Relaxed structures: Pmmn RuB2(110) on I4/mmm Ba2ZrO4(001)

3 cells of RuB2(110) on 4 of Ba2ZrO4(001), with [001] along [010]; the film is strained by +3.6% and +2.2% in the plane and −1.5% along its normal. The learned potential PET-MAD placed the film on the substrate, for up to three pairs of terminations. DFT then relaxed up to 6 Å on each side of the interface, with the rest of the substrate held and the rest of the film rigid, and the same atoms of each slab alone.

The interface (60 B, 24 Ba, 48 O, 30 Ru and 12 Zr atoms), relaxed in r2SCAN+rVV10:
174
Lattice="4.1816 0 0 0 16.7265 0 0 0 44.8" pbc="T T F"
O 4.17 0.004 7.123
O 4.17 4.186 7.123
O 4.17 8.367 7.123
O 4.17 12.549 7.123
Ba 2.094 2.093 7.241
Ba 2.094 6.275 7.241
Ba 2.094 10.457 7.241
Ba 2.094 14.638 7.241
Zr 4.179 0.002 9.187
O 4.175 2.093 9.193
O 2.086 4.179 9.191
Zr 4.179 4.184 9.187
O 4.175 6.275 9.193
O 2.086 8.36 9.191
Zr 4.179 8.366 9.187
O 4.175 10.456 9.193
O 2.086 12.542 9.191
Zr 4.179 12.547 9.187
O 4.175 14.638 9.193
O 2.086 16.724 9.191
Ba 2.088 2.091 11.196
Ba 2.088 6.273 11.196
Ba 2.088 10.454 11.196
Ba 2.088 14.636 11.196
O 4.176 0.008 11.338
O 4.176 4.19 11.338
O 4.176 8.371 11.338
O 4.176 12.553 11.338
O 2.091 2.091 13.801
O 2.091 6.272 13.801
O 2.091 10.454 13.801
O 2.091 14.636 13.801
Ba 0 0 13.937
Ba 0 4.182 13.937
Ba 0 8.363 13.937
Ba 0 12.545 13.937
O 2.091 0 15.919
O 0 2.091 15.919
Zr 2.091 2.091 15.919
O 2.091 4.182 15.919
O 0 6.272 15.919
Zr 2.091 6.272 15.919
O 2.091 8.363 15.919
O 0 10.454 15.919
Zr 2.091 10.454 15.919
O 2.091 12.545 15.919
O 0 14.636 15.919
Zr 2.091 14.636 15.919
Ba 0 0 17.902
Ba 0 4.182 17.902
Ba 0 8.363 17.902
Ba 0 12.545 17.902
O 2.091 2.091 18.038
O 2.091 6.272 18.038
O 2.091 10.454 18.038
O 2.091 14.636 18.038
O 0.009 4.187 20.443
O 0.003 8.584 20.491
O 4.162 16.508 20.506
O 4.18 12.586 20.629
Ba 2.086 2.142 20.655
Ba 2.089 6.242 20.652
Ba 2.092 10.348 20.67
Ba 2.081 14.751 20.671
O 4.181 2.088 22.5
O 0.002 6.291 22.509
O 2.092 4.192 22.567
Zr 4.175 4.187 22.621
O 2.093 8.397 22.584
Zr 0 12.556 22.589
O 2.074 16.697 22.601
Zr 4.166 0.048 22.671
Zr 0.003 8.342 22.666
O 0.002 10.522 22.818
O 4.179 14.589 22.903
O 2.09 12.562 22.968
O 0.033 4.203 24.622
O 4.136 0.112 24.673
Ba 2.084 6.212 24.727
O 0.005 8.309 24.664
Ba 2.108 10.293 24.741
Ba 2.012 2.161 24.805
Ba 2.106 14.882 24.75
O 4.131 12.256 25.742
B 4.163 12.275 27.085
B 4.115 1.105 27.613
B 1.143 3.916 27.671
B 4.122 6.683 27.7
B 1.095 15.04 27.744
B 1.159 9.499 27.754
Ru 1.938 0.215 28.05
Ru 3.295 3.084 28.024
Ru 3.296 8.676 28.04
Ru 1.975 5.809 28.083
Ru 2.011 11.394 28.053
Ru 3.224 14.239 28.058
B 1.118 2.253 28.177
B 1.135 7.838 28.217
B 4.105 5.059 28.306
B 4.109 10.695 28.279
B 1.073 13.362 28.258
B 4.069 16.232 28.272
B 4.103 2.655 29.906
B 1.08 5.453 29.942
B 4.109 8.245 29.92
B 1.076 11.037 29.879
B 4.117 13.792 29.884
B 1.083 16.6 29.924
Ru 1.944 1.879 30.398
Ru 3.244 4.669 30.416
Ru 1.946 7.475 30.398
Ru 3.256 10.258 30.392
Ru 1.938 13.03 30.385
Ru 3.246 15.817 30.408
B 4.116 1.081 30.81
B 1.073 3.858 30.817
B 4.122 6.665 30.819
B 1.076 9.462 30.817
B 4.115 12.241 30.811
B 1.07 15.013 30.816
B 1.088 1.451 32.315
B 4.113 4.239 32.314
B 1.088 7.027 32.315
B 4.113 9.815 32.314
B 1.088 12.602 32.315
B 4.113 15.39 32.314
Ru 3.26 0.655 32.768
Ru 1.943 3.441 32.767
Ru 3.26 6.23 32.768
Ru 1.943 9.016 32.767
Ru 3.26 11.806 32.768
Ru 1.943 14.592 32.767
B 4.113 2.647 33.22
B 1.088 5.432 33.218
B 4.113 8.223 33.22
B 1.088 11.007 33.218
B 4.113 13.798 33.22
B 1.088 16.583 33.218
B 4.122 0.211 34.704
B 1.082 2.998 34.704
B 4.122 5.787 34.704
B 1.082 8.574 34.704
B 4.122 11.362 34.704
B 1.082 14.149 34.704
Ru 3.262 2.201 35.125
Ru 1.942 4.989 35.123
Ru 3.262 7.776 35.125
Ru 1.942 10.565 35.123
Ru 3.262 13.352 35.125
Ru 1.942 16.14 35.123
B 1.099 1.414 35.597
B 4.104 4.202 35.598
B 1.099 6.99 35.597
B 4.104 9.778 35.598
B 1.099 12.565 35.597
B 4.104 15.353 35.598
B 4.086 1.799 37.312
B 1.127 4.589 37.324
B 4.086 7.375 37.312
B 1.127 10.165 37.324
B 4.086 12.95 37.312
B 1.127 15.74 37.324
Ru 1.953 1.008 37.481
Ru 3.259 3.798 37.485
Ru 1.953 6.584 37.481
Ru 3.259 9.373 37.485
Ru 1.953 12.159 37.481
Ru 3.259 14.949 37.485
B 4.079 0.152 37.792
B 1.128 2.942 37.796
B 4.079 5.727 37.792
B 1.128 8.517 37.796
B 4.079 11.303 37.792
B 1.128 14.093 37.796

The strained slab of Pmmn RuB2(110) alone (60 B and 30 Ru atoms), relaxed in r2SCAN+rVV10:
90
Lattice="4.1816 0 0 0 16.7265 0 0 0 24" pbc="T T F"
B 4.064 1.109 6.936
B 1.092 3.896 6.936
B 4.064 6.685 6.936
B 1.092 9.472 6.936
B 4.064 12.26 6.936
B 1.092 15.047 6.936
Ru 1.914 0.268 7.278
Ru 3.243 3.054 7.279
Ru 1.914 5.843 7.278
Ru 3.243 8.629 7.279
Ru 1.914 11.419 7.278
Ru 3.243 14.205 7.279
B 1.097 2.265 7.458
B 4.06 5.052 7.456
B 1.097 7.84 7.458
B 4.06 10.628 7.456
B 1.097 13.416 7.459
B 4.06 16.203 7.456
B 4.083 2.667 9.152
B 1.074 5.455 9.152
B 4.083 8.243 9.152
B 1.074 11.031 9.152
B 4.083 13.819 9.152
B 1.074 16.606 9.152
Ru 1.925 1.891 9.631
Ru 3.233 4.679 9.631
Ru 1.925 7.466 9.631
Ru 3.233 10.255 9.631
Ru 1.925 13.042 9.631
Ru 3.233 15.83 9.631
B 4.103 1.087 10.052
B 1.054 3.875 10.051
B 4.103 6.663 10.052
B 1.054 9.45 10.051
B 4.103 12.239 10.052
B 1.054 15.026 10.051
B 1.066 1.453 11.55
B 4.091 4.241 11.549
B 1.066 7.029 11.55
B 4.091 9.816 11.549
B 1.066 12.604 11.55
B 4.091 15.392 11.549
Ru 3.237 0.656 12.002
Ru 1.921 3.442 12.001
Ru 3.237 6.232 12.002
Ru 1.921 9.018 12.001
Ru 3.237 11.807 12.002
Ru 1.921 14.593 12.001
B 4.091 2.649 12.455
B 1.066 5.433 12.453
B 4.091 8.224 12.455
B 1.066 11.009 12.453
B 4.091 13.8 12.455
B 1.066 16.584 12.453
B 4.1 0.213 13.939
B 1.06 3 13.938
B 4.1 5.788 13.939
B 1.06 8.576 13.938
B 4.1 11.364 13.939
B 1.06 14.151 13.938
Ru 3.24 2.203 14.36
Ru 1.92 4.991 14.357
Ru 3.24 7.778 14.36
Ru 1.92 10.566 14.357
Ru 3.24 13.353 14.36
Ru 1.92 16.142 14.357
B 1.077 1.416 14.831
B 4.082 4.204 14.832
B 1.077 6.992 14.831
B 4.082 9.78 14.832
B 1.077 12.567 14.831
B 4.082 15.355 14.832
B 4.064 1.801 16.547
B 4.064 7.376 16.547
B 4.064 12.952 16.547
B 1.105 4.591 16.558
B 1.105 10.166 16.558
B 1.105 15.742 16.558
Ru 1.931 1.01 16.715
Ru 3.237 3.8 16.719
Ru 1.931 6.585 16.715
Ru 3.237 9.375 16.719
Ru 1.931 12.161 16.715
Ru 3.237 14.951 16.719
B 4.056 0.153 17.027
B 1.106 2.943 17.03
B 4.056 5.729 17.027
B 1.106 8.519 17.03
B 4.056 11.305 17.027
B 1.106 14.094 17.03
